Relaxed structures from a DFT study of (2,4-dimethylpentadienyl)(ethylcyclopentadienyl)ruthenium adsorbed on bare Cu(111)

They can include metastable forms and reference structures, such as a clean host or a free molecule. Learned potentials proposed many of the starting structures, and made any amorphous part.

A slab (C14Cu108H20Ru), relaxed in r2SCAN+rVV10 with the first 54 atoms held:
143
Lattice="13.0813 0 0 -6.5407 11.3288 0 0 0 30" pbc="T T F"
Cu 2.907 0 5
Cu 7.267 0 5
Cu 11.628 0 5
Cu 0.727 1.259 5
Cu 5.087 1.259 5
Cu 9.448 1.259 5
Cu -1.454 2.518 5
Cu 2.907 2.518 5
Cu 7.267 2.518 5
Cu 0.727 3.776 5
Cu 5.087 3.776 5
Cu 9.448 3.776 5
Cu -1.454 5.035 5
Cu 2.907 5.035 5
Cu 7.267 5.035 5
Cu -3.634 6.294 5
Cu 0.727 6.294 5
Cu 5.087 6.294 5
Cu -1.454 7.553 5
Cu 2.907 7.553 5
Cu 7.267 7.553 5
Cu -3.634 8.811 5
Cu 0.727 8.811 5
Cu 5.087 8.811 5
Cu -5.814 10.07 5
Cu -1.454 10.07 5
Cu 2.907 10.07 5
Cu 1.454 0 7.056
Cu 5.814 0 7.056
Cu 10.174 0 7.056
Cu -0.727 1.259 7.056
Cu 3.634 1.259 7.056
Cu 7.994 1.259 7.056
Cu 1.454 2.518 7.056
Cu 5.814 2.518 7.056
Cu 10.174 2.518 7.056
Cu -0.727 3.776 7.056
Cu 3.634 3.776 7.056
Cu 7.994 3.776 7.056
Cu -2.907 5.035 7.056
Cu 1.454 5.035 7.056
Cu 5.814 5.035 7.056
Cu -0.727 6.294 7.056
Cu 3.634 6.294 7.056
Cu 7.994 6.294 7.056
Cu -2.907 7.553 7.056
Cu 1.454 7.553 7.056
Cu 5.814 7.553 7.056
Cu -5.087 8.811 7.056
Cu -0.727 8.811 7.056
Cu 3.634 8.811 7.056
Cu -2.907 10.07 7.056
Cu 1.454 10.07 7.056
Cu 5.814 10.07 7.056
Cu 2.172 1.248 9.096
Cu 6.529 1.243 9.115
Cu 10.897 1.245 9.097
Cu -0.007 2.505 9.1
Cu 4.353 2.503 9.106
Cu 8.717 2.504 9.094
Cu 2.171 3.767 9.097
Cu 6.531 3.766 9.096
Cu 10.894 3.762 9.098
Cu -0.01 5.021 9.098
Cu 4.35 5.026 9.097
Cu 8.712 5.02 9.098
Cu -2.192 6.276 9.096
Cu 2.171 6.282 9.099
Cu 6.532 6.281 9.098
Cu -0.01 7.537 9.096
Cu 4.354 7.54 9.099
Cu 8.712 7.534 9.096
Cu -2.188 8.799 9.106
Cu 2.176 8.799 9.095
Cu 6.534 8.797 9.1
Cu -4.368 10.054 9.095
Cu -0.011 10.06 9.115
Cu 4.357 10.058 9.097
Cu -2.184 11.315 9.114
Cu 2.172 11.316 9.102
Cu 6.534 11.315 9.1
Cu 0.71 1.24 11.141
Cu 9.446 1.242 11.133
Cu 2.882 2.506 11.13
Cu 7.266 2.514 11.117
Cu 11.617 2.498 11.14
Cu 0.711 3.758 11.141
Cu 5.075 3.77 11.132
Cu 9.441 3.76 11.137
Cu -1.466 5.012 11.141
Cu 2.894 5.017 11.14
Cu 7.257 5.022 11.138
Cu 0.715 6.267 11.136
Cu 5.076 6.276 11.141
Cu 9.435 6.271 11.141
Cu -1.466 7.518 11.131
Cu 2.901 7.529 11.136
Cu 7.253 7.53 11.141
Cu -3.659 8.783 11.129
Cu 0.726 8.776 11.116
Cu 5.078 8.791 11.14
Cu 2.906 10.048 11.132
Cu 7.251 10.048 11.14
Cu -3.665 11.308 11.122
Cu 5.077 11.309 11.141
Cu 5.069 1.252 11.161
Cu -1.471 10.037 11.161
Cu 0.733 11.311 11.157
H 4.547 0.845 13.271
H -1.962 10.38 13.264
H 7.649 2.988 13.589
H 1.267 8.373 13.564
C -1.372 9.868 14.028
C 5.11 1.357 14.056
C 0.659 11.322 14.11
C 6.532 1.257 14.176
C 0.041 10.03 14.158
H 8.268 0.013 14.304
H 4.681 2.322 14.309
H -1.761 8.881 14.261
C 7.352 2.469 14.513
C 0.912 8.851 14.49
H 0.344 8.097 15.037
H 8.263 2.216 15.057
H 6.765 3.18 15.097
H 1.789 9.137 15.072
Ru -0.946 11.278 15.613
H 8.818 0.281 16.693
H 2.973 0.213 16.852
C 4.014 0.08 17.1
H -2.286 9.186 17.148
C 4.975 1.116 17.348
H 4.786 2.178 17.293
C -1.85 10.164 17.283
H 7.464 2.232 17.587
C -0.5 10.431 17.645
C 6.228 0.518 17.69
C 8.763 0.517 17.757
H 0.258 9.686 17.831
H 9.632 1.121 18.02
C 7.47 1.255 18.078
H 2.295 10.908 18.31
H 7.428 1.46 19.155

A slab (C14Cu108H20Ru), relaxed in r2SCAN+rVV10 with the first 54 atoms held:
143
Lattice="13.0813 0 0 -6.5407 11.3288 0 0 0 30" pbc="T T F"
Cu 2.907 0 5
Cu 7.267 0 5
Cu 11.628 0 5
Cu 0.727 1.259 5
Cu 5.087 1.259 5
Cu 9.448 1.259 5
Cu -1.454 2.518 5
Cu 2.907 2.518 5
Cu 7.267 2.518 5
Cu 0.727 3.776 5
Cu 5.087 3.776 5
Cu 9.448 3.776 5
Cu -1.454 5.035 5
Cu 2.907 5.035 5
Cu 7.267 5.035 5
Cu -3.634 6.294 5
Cu 0.727 6.294 5
Cu 5.087 6.294 5
Cu -1.454 7.553 5
Cu 2.907 7.553 5
Cu 7.267 7.553 5
Cu -3.634 8.811 5
Cu 0.727 8.811 5
Cu 5.087 8.811 5
Cu -5.814 10.07 5
Cu -1.454 10.07 5
Cu 2.907 10.07 5
Cu 1.454 0 7.056
Cu 5.814 0 7.056
Cu 10.174 0 7.056
Cu -0.727 1.259 7.056
Cu 3.634 1.259 7.056
Cu 7.994 1.259 7.056
Cu 1.454 2.518 7.056
Cu 5.814 2.518 7.056
Cu 10.174 2.518 7.056
Cu -0.727 3.776 7.056
Cu 3.634 3.776 7.056
Cu 7.994 3.776 7.056
Cu -2.907 5.035 7.056
Cu 1.454 5.035 7.056
Cu 5.814 5.035 7.056
Cu -0.727 6.294 7.056
Cu 3.634 6.294 7.056
Cu 7.994 6.294 7.056
Cu -2.907 7.553 7.056
Cu 1.454 7.553 7.056
Cu 5.814 7.553 7.056
Cu -5.087 8.811 7.056
Cu -0.727 8.811 7.056
Cu 3.634 8.811 7.056
Cu -2.907 10.07 7.056
Cu 1.454 10.07 7.056
Cu 5.814 10.07 7.056
Cu 2.173 1.244 9.1
Cu 10.893 1.25 9.094
Cu 6.531 1.25 9.095
Cu -0.008 2.503 9.1
Cu 4.351 2.504 9.099
Cu 8.71 2.51 9.095
Cu 2.17 3.759 9.097
Cu 6.531 3.765 9.099
Cu 10.893 3.763 9.1
Cu -0.01 5.017 9.097
Cu 4.35 5.02 9.096
Cu 8.715 5.023 9.098
Cu -2.186 6.28 9.099
Cu 2.17 6.278 9.098
Cu 6.535 6.281 9.097
Cu -0.007 7.537 9.098
Cu 4.351 7.542 9.11
Cu 8.718 7.54 9.097
Cu -2.186 8.798 9.1
Cu 2.177 8.801 9.116
Cu 6.533 8.8 9.102
Cu -4.363 10.057 9.097
Cu -0.008 10.057 9.098
Cu 4.349 10.058 9.11
Cu -2.187 11.316 9.1
Cu 2.174 11.314 9.107
Cu 6.537 11.316 9.094
Cu 11.631 0.002 11.117
Cu 0.72 1.242 11.144
Cu 5.073 1.241 11.14
Cu 9.436 1.256 11.124
Cu 2.895 2.496 11.141
Cu 7.255 2.501 11.139
Cu 11.618 2.504 11.143
Cu 0.714 3.754 11.142
Cu 5.075 3.752 11.137
Cu 9.436 3.76 11.142
Cu -1.466 5.014 11.141
Cu 2.892 5.003 11.134
Cu 7.261 5.012 11.136
Cu 0.707 6.265 11.133
Cu 5.082 6.26 11.125
Cu 9.439 6.274 11.139
Cu -1.467 7.531 11.141
Cu 2.887 7.51 11.139
Cu 7.266 7.534 11.13
Cu -3.642 8.793 11.14
Cu 0.702 8.79 11.131
Cu 5.086 8.795 11.143
Cu -1.468 10.052 11.14
Cu 7.266 10.056 11.131
Cu -3.643 11.31 11.141
Cu 0.704 11.319 11.127
Cu 2.894 10.062 11.167
H 5.278 6.207 13.403
H 3.109 11.031 13.67
H 7.049 7.892 13.825
C 3.24 9.964 13.799
C 2.184 8.992 13.942
H 1.123 9.179 13.866
C 4.495 9.281 13.93
H 5.47 9.749 13.901
C 2.817 7.726 14.169
C 4.236 7.893 14.161
H 2.302 6.789 14.328
C 5.243 6.805 14.336
C 6.647 7.295 14.651
H 7.326 6.455 14.803
H 4.891 6.107 15.101
H 6.654 7.919 15.548
Ru 3.283 9.133 15.812
H 11.07 1.001 15.98
H 8.794 0.388 16.318
H 12.409 0.028 16.613
C 11.419 0.428 16.841
C 2.505 10.829 16.894
C 3.894 10.673 17.187
H 1.914 7.122 17.262
H 4.036 6.099 17.372
C 2.296 8.124 17.441
H 5.53 7.033 17.577
H 1.742 10.55 17.605
H 11.518 1.128 17.676
C 3.699 8.189 17.713
C 4.405 9.428 17.665
H 5.486 9.364 17.765
C 4.496 6.929 17.91
H 1.589 8.762 17.951
H 4.507 6.657 18.97

A slab (C14Cu108H20Ru), relaxed in r2SCAN+rVV10 with the first 54 atoms held:
143
Lattice="13.0813 0 0 -6.5407 11.3288 0 0 0 30" pbc="T T F"
Cu 2.907 0 5
Cu 7.267 0 5
Cu 11.628 0 5
Cu 0.727 1.259 5
Cu 5.087 1.259 5
Cu 9.448 1.259 5
Cu -1.454 2.518 5
Cu 2.907 2.518 5
Cu 7.267 2.518 5
Cu 0.727 3.776 5
Cu 5.087 3.776 5
Cu 9.448 3.776 5
Cu -1.454 5.035 5
Cu 2.907 5.035 5
Cu 7.267 5.035 5
Cu -3.634 6.294 5
Cu 0.727 6.294 5
Cu 5.087 6.294 5
Cu -1.454 7.553 5
Cu 2.907 7.553 5
Cu 7.267 7.553 5
Cu -3.634 8.811 5
Cu 0.727 8.811 5
Cu 5.087 8.811 5
Cu -5.814 10.07 5
Cu -1.454 10.07 5
Cu 2.907 10.07 5
Cu 1.454 0 7.056
Cu 5.814 0 7.056
Cu 10.174 0 7.056
Cu -0.727 1.259 7.056
Cu 3.634 1.259 7.056
Cu 7.994 1.259 7.056
Cu 1.454 2.518 7.056
Cu 5.814 2.518 7.056
Cu 10.174 2.518 7.056
Cu -0.727 3.776 7.056
Cu 3.634 3.776 7.056
Cu 7.994 3.776 7.056
Cu -2.907 5.035 7.056
Cu 1.454 5.035 7.056
Cu 5.814 5.035 7.056
Cu -0.727 6.294 7.056
Cu 3.634 6.294 7.056
Cu 7.994 6.294 7.056
Cu -2.907 7.553 7.056
Cu 1.454 7.553 7.056
Cu 5.814 7.553 7.056
Cu -5.087 8.811 7.056
Cu -0.727 8.811 7.056
Cu 3.634 8.811 7.056
Cu -2.907 10.07 7.056
Cu 1.454 10.07 7.056
Cu 5.814 10.07 7.056
Cu 2.172 1.249 9.105
Cu 6.531 1.247 9.106
Cu 10.895 1.244 9.1
Cu -0.011 2.504 9.095
Cu 4.349 2.502 9.128
Cu 8.717 2.504 9.097
Cu 2.173 3.76 9.108
Cu 6.535 3.764 9.099
Cu 10.894 3.763 9.101
Cu -0.01 5.025 9.095
Cu 4.354 5.023 9.099
Cu 8.715 5.021 9.099
Cu -2.189 6.281 9.1
Cu 2.17 6.285 9.094
Cu 6.535 6.281 9.098
Cu -0.01 7.543 9.098
Cu 4.352 7.54 9.098
Cu 8.711 7.537 9.1
Cu -2.191 8.796 9.096
Cu 2.172 8.801 9.099
Cu 6.532 8.795 9.1
Cu -4.371 10.053 9.094
Cu -0.006 10.057 9.096
Cu 4.353 10.056 9.1
Cu -2.185 11.319 9.105
Cu 2.175 11.317 9.097
Cu 6.531 11.311 9.095
Cu 0.694 1.234 11.124
Cu 9.438 1.238 11.139
Cu 7.268 2.501 11.13
Cu 11.611 2.498 11.142
Cu 0.697 3.761 11.128
Cu 5.088 3.771 11.138
Cu 9.437 3.758 11.141
Cu -1.47 5.017 11.14
Cu 2.893 5.031 11.119
Cu 7.261 5.021 11.14
Cu 0.709 6.278 11.133
Cu 5.082 6.284 11.134
Cu 9.435 6.275 11.141
Cu -1.467 7.531 11.141
Cu 2.896 7.54 11.134
Cu 7.257 7.534 11.143
Cu -3.646 8.787 11.139
Cu 0.717 8.789 11.141
Cu 5.076 8.792 11.141
Cu -1.459 10.035 11.126
Cu 2.897 10.049 11.141
Cu 7.252 10.047 11.14
Cu -3.653 11.293 11.114
Cu 0.724 11.302 11.132
Cu 5.072 11.306 11.141
Cu 5.089 1.233 11.162
Cu 2.872 2.5 11.17
H 3.09 5.341 13.339
H 3.503 0.103 13.664
C 3.756 1.148 13.796
H 6.004 1.117 13.918
H 1.746 2.13 13.852
C 2.822 2.229 13.881
C 5.081 1.676 13.957
H 0.885 4.37 13.962
C 3.549 3.435 14.148
C 4.938 3.09 14.187
H 5.75 3.786 14.347
C 2.982 4.806 14.305
C 1.52 4.842 14.718
H 1.175 5.872 14.828
H 3.603 5.373 15.004
H 1.367 4.317 15.665
Ru 3.976 1.981 15.812
H 1.154 0.037 16.139
H -3.159 10.598 16.411
H 0.62 1.614 16.745
C 3.699 0.159 16.948
C 1.22 0.733 16.977
H 6.287 2.899 17.151
H 5.081 4.953 17.205
C 2.656 1.08 17.261
C 5.412 2.296 17.383
H 3.337 5.012 17.523
H -2.02 11.308 17.626
C 2.949 2.411 17.693
C 4.228 3.042 17.676
H 0.775 0.236 17.845
H 2.094 3.071 17.812
C 4.276 4.538 17.814
H 5.651 1.387 17.916
H 4.484 4.81 18.853

The free adsorbate (C14H20Ru), relaxed in r2SCAN+rVV10:
35
C14H20Ru
Ru -0.876 -0.17 -0.206
C -1.476 1.013 1.522
C -0.237 0.391 1.872
C 1.014 1.108 2.273
C 2.298 0.357 1.946
C -0.452 -1.02 1.836
C -1.805 -1.262 1.47
C -2.457 -0.007 1.278
H -1.645 2.079 1.47
H 1.022 2.089 1.791
H 0.974 1.303 3.352
H 2.35 0.135 0.879
H 2.353 -0.591 2.485
H 3.175 0.944 2.222
H 0.289 -1.78 2.034
H -2.26 -2.232 1.341
H -3.496 0.144 1.033
C -1.392 1.194 -1.792
C 0.03 1.133 -1.663
C 0.827 2.366 -1.332
C 0.717 -0.117 -1.701
C 0.113 -1.41 -1.667
C 0.991 -2.587 -1.333
C -1.299 -1.571 -1.8
H -1.834 2.149 -1.515
H -1.904 0.714 -2.614
H 0.226 3.059 -0.741
H 1.114 2.887 -2.25
H 1.737 2.132 -0.776
H 1.785 -0.082 -1.499
H 1.868 -2.294 -0.753
H 1.336 -3.074 -2.25
H 0.43 -3.329 -0.763
H -1.845 -1.116 -2.614
H -1.673 -2.557 -1.534

A slab (C14Cu108H20Ru), relaxed in rev-vdW-DF2 with the first 54 atoms held:
143
Lattice="13.2553 0 0 -6.6277 11.4794 0 0 0 30.399" pbc="T T F"
Cu 2.946 0 5.066
Cu 7.364 0 5.066
Cu 11.783 0 5.066
Cu 0.737 1.276 5.066
Cu 5.155 1.276 5.066
Cu 9.574 1.276 5.066
Cu -1.473 2.551 5.066
Cu 2.946 2.551 5.066
Cu 7.364 2.551 5.066
Cu 0.737 3.826 5.066
Cu 5.155 3.826 5.066
Cu 9.574 3.826 5.066
Cu -1.473 5.102 5.066
Cu 2.946 5.102 5.066
Cu 7.364 5.102 5.066
Cu -3.682 6.378 5.066
Cu 0.737 6.378 5.066
Cu 5.155 6.378 5.066
Cu -1.473 7.654 5.066
Cu 2.946 7.654 5.066
Cu 7.364 7.654 5.066
Cu -3.682 8.928 5.066
Cu 0.737 8.928 5.066
Cu 5.155 8.928 5.066
Cu -5.891 10.204 5.066
Cu -1.473 10.204 5.066
Cu 2.946 10.204 5.066
Cu 1.473 0 7.15
Cu 5.891 0 7.15
Cu 10.309 0 7.15
Cu -0.737 1.276 7.15
Cu 3.682 1.276 7.15
Cu 8.1 1.276 7.15
Cu 1.473 2.551 7.15
Cu 5.891 2.551 7.15
Cu 10.309 2.551 7.15
Cu -0.737 3.826 7.15
Cu 3.682 3.826 7.15
Cu 8.1 3.826 7.15
Cu -2.946 5.102 7.15
Cu 1.473 5.102 7.15
Cu 5.891 5.102 7.15
Cu -0.737 6.378 7.15
Cu 3.682 6.378 7.15
Cu 8.1 6.378 7.15
Cu -2.946 7.654 7.15
Cu 1.473 7.654 7.15
Cu 5.891 7.654 7.15
Cu -5.155 8.928 7.15
Cu -0.737 8.928 7.15
Cu 3.682 8.928 7.15
Cu -2.946 10.204 7.15
Cu 1.473 10.204 7.15
Cu 5.891 10.204 7.15
Cu 2.199 1.26 9.216
Cu 6.616 1.255 9.227
Cu 11.04 1.257 9.216
Cu -0.009 2.534 9.22
Cu 4.409 2.534 9.223
Cu 8.831 2.533 9.213
Cu 2.198 3.812 9.217
Cu 6.616 3.811 9.215
Cu 11.037 3.808 9.218
Cu -0.011 5.083 9.218
Cu 4.406 5.088 9.217
Cu 8.826 5.083 9.218
Cu -2.222 6.357 9.216
Cu 2.199 6.361 9.218
Cu 6.617 6.36 9.218
Cu -0.012 7.633 9.214
Cu 4.41 7.636 9.219
Cu 8.825 7.631 9.217
Cu -2.22 8.912 9.224
Cu 2.203 8.912 9.214
Cu 6.618 8.91 9.219
Cu -4.429 10.184 9.216
Cu -0.014 10.189 9.229
Cu 4.412 10.187 9.218
Cu -2.217 11.462 9.228
Cu 2.2 11.462 9.22
Cu 6.619 11.462 9.22
Cu 0.718 1.25 11.291
Cu 9.566 1.25 11.282
Cu 5.138 1.258 11.297
Cu 2.922 2.53 11.282
Cu 7.357 2.535 11.266
Cu 11.767 2.524 11.29
Cu 0.719 3.801 11.29
Cu 5.14 3.81 11.284
Cu 9.561 3.802 11.287
Cu -1.489 5.074 11.291
Cu 2.93 5.077 11.29
Cu 7.35 5.079 11.29
Cu 0.721 6.346 11.286
Cu 9.557 6.349 11.291
Cu 5.14 6.352 11.291
Cu -1.49 7.617 11.281
Cu 2.934 7.624 11.288
Cu 7.347 7.624 11.291
Cu -3.707 8.895 11.281
Cu 0.729 8.89 11.265
Cu 5.141 8.901 11.29
Cu -1.493 10.17 11.303
Cu 2.937 10.175 11.287
Cu 7.346 10.176 11.29
Cu -3.711 11.454 11.276
Cu 0.735 11.451 11.299
Cu 5.14 11.452 11.291
H 4.809 0.993 13.529
H -2.007 10.675 13.526
H 0.961 8.307 13.829
H 8.173 2.725 13.871
C 5.419 1.432 14.333
C -1.494 10.104 14.312
C 0.703 11.301 14.413
C 6.821 1.163 14.468
H -2.007 9.166 14.55
C -0.068 10.09 14.453
H 5.1 2.448 14.588
H 1.775 11.191 14.611
C 7.787 2.27 14.804
C 0.654 8.806 14.77
H -0.008 8.107 15.3
H 8.651 1.911 15.382
H 7.283 3.071 15.365
H 1.561 8.971 15.37
Ru -0.911 11.461 15.906
H 2.315 10.905 16.988
H 3.243 0.964 17.134
C 4.202 0.524 17.392
H -2.856 9.802 17.366
C -2.147 10.61 17.536
C 5.425 1.231 17.669
H 5.552 2.312 17.658
C -0.776 10.456 17.906
C 6.451 0.278 17.994
H 8.123 1.591 18.023
H -0.272 9.508 18.078
C 2.269 11.046 18.077
C 7.843 0.611 18.443
H 3.263 11.354 18.428
H 2.044 10.07 18.532
H 7.83 0.746 19.54

A slab (C14Cu108H20Ru), relaxed in vdW-DF2 with the first 54 atoms held:
143
Lattice="13.7917 0 0 -6.8958 11.9439 0 0 0 31.629" pbc="T T F"
Cu 3.065 0 5.271
Cu 7.662 0 5.271
Cu 12.259 0 5.271
Cu 0.766 1.327 5.271
Cu 5.363 1.327 5.271
Cu 9.961 1.327 5.271
Cu -1.533 2.655 5.271
Cu 3.065 2.655 5.271
Cu 7.662 2.655 5.271
Cu 0.767 3.981 5.271
Cu 5.363 3.981 5.271
Cu 9.961 3.981 5.271
Cu -1.533 5.308 5.271
Cu 3.065 5.308 5.271
Cu 7.662 5.308 5.271
Cu -3.831 6.636 5.271
Cu 0.766 6.636 5.271
Cu 5.363 6.636 5.271
Cu -1.533 7.963 5.271
Cu 3.065 7.963 5.271
Cu 7.662 7.963 5.271
Cu -3.831 9.289 5.271
Cu 0.767 9.289 5.271
Cu 5.363 9.289 5.271
Cu -6.13 10.617 5.271
Cu -1.533 10.617 5.271
Cu 3.065 10.617 5.271
Cu 1.533 0 7.439
Cu 6.13 0 7.439
Cu 10.726 0 7.439
Cu -0.766 1.327 7.439
Cu 3.831 1.327 7.439
Cu 8.428 1.327 7.439
Cu 1.533 2.655 7.439
Cu 6.13 2.655 7.439
Cu 10.726 2.655 7.439
Cu -0.766 3.981 7.439
Cu 3.831 3.981 7.439
Cu 8.428 3.981 7.439
Cu -3.065 5.308 7.439
Cu 1.533 5.308 7.439
Cu 6.13 5.308 7.439
Cu -0.767 6.636 7.439
Cu 3.831 6.636 7.439
Cu 8.428 6.636 7.439
Cu -3.065 7.963 7.439
Cu 1.533 7.963 7.439
Cu 6.13 7.963 7.439
Cu -5.363 9.289 7.439
Cu -0.767 9.289 7.439
Cu 3.831 9.289 7.439
Cu -3.065 10.617 7.439
Cu 1.533 10.617 7.439
Cu 6.13 10.617 7.439
Cu 2.282 1.3 9.588
Cu 6.878 1.297 9.591
Cu 11.48 1.299 9.588
Cu -0.015 2.626 9.59
Cu 4.58 2.628 9.591
Cu 9.181 2.626 9.584
Cu 2.282 3.955 9.589
Cu 6.878 3.956 9.586
Cu 11.478 3.953 9.589
Cu -0.017 5.279 9.589
Cu 4.579 5.282 9.589
Cu 9.177 5.28 9.59
Cu -2.317 6.605 9.588
Cu 2.282 6.608 9.589
Cu 6.879 6.608 9.59
Cu -0.018 7.931 9.585
Cu 4.582 7.935 9.589
Cu 9.177 7.932 9.589
Cu -2.316 9.26 9.59
Cu 2.286 9.262 9.585
Cu 6.88 9.261 9.59
Cu -4.614 10.587 9.588
Cu -0.019 10.589 9.591
Cu 4.583 10.589 9.589
Cu -2.315 11.916 9.592
Cu 2.284 11.915 9.587
Cu 6.881 11.916 9.59
Cu 5.335 1.29 11.747
Cu 9.941 1.284 11.744
Cu 3.036 2.615 11.748
Cu 7.643 2.619 11.729
Cu 5.34 3.944 11.749
Cu 9.938 3.94 11.748
Cu 0.742 6.591 11.748
Cu -1.558 7.916 11.746
Cu 3.043 7.92 11.749
Cu -3.861 9.244 11.747
Cu 0.747 9.239 11.728
Cu -1.562 10.57 11.746
Cu 3.044 10.574 11.749
Cu -3.863 11.902 11.742
Cu 0.751 11.899 11.745
Cu 0.74 1.286 11.752
Cu 12.235 2.612 11.751
Cu 0.741 3.94 11.751
Cu -1.557 5.266 11.752
Cu 3.04 5.267 11.752
Cu 7.638 5.268 11.751
Cu 5.339 6.594 11.752
Cu 9.936 6.592 11.753
Cu 7.637 7.919 11.752
Cu 5.34 9.248 11.751
Cu 7.636 10.574 11.752
Cu 5.339 11.902 11.752
H 5.019 1.013 14.444
H -2.081 11.099 14.45
H 8.391 2.712 14.571
H 0.897 8.747 14.576
C 5.666 1.45 15.195
C -1.532 10.527 15.186
C 0.668 11.749 15.178
C 7.068 1.152 15.254
C -0.101 10.535 15.254
H 1.741 11.634 15.303
H -2.016 9.591 15.447
C 8.074 2.262 15.52
H 5.383 2.465 15.46
C 0.654 9.242 15.525
H 8.968 1.899 16.033
H 7.623 3.058 16.118
H 0.039 8.55 16.103
H 1.59 9.416 16.063
Ru -0.867 11.914 16.827
H 2.5 11.717 17.757
H 3.572 0.768 18.311
C 4.574 0.416 18.489
H -2.555 10.132 18.543
H 5.781 2.309 18.644
C -1.914 10.994 18.635
C 5.751 1.23 18.673
C 2.507 11.841 18.842
C 6.873 0.373 18.95
H 8.424 1.833 18.863
C -0.512 10.967 18.922
H 10.373 0.301 19.136
H 0.076 10.076 19.08
C 8.269 0.84 19.295
H 2.408 10.852 19.295
H 8.332 0.97 20.384
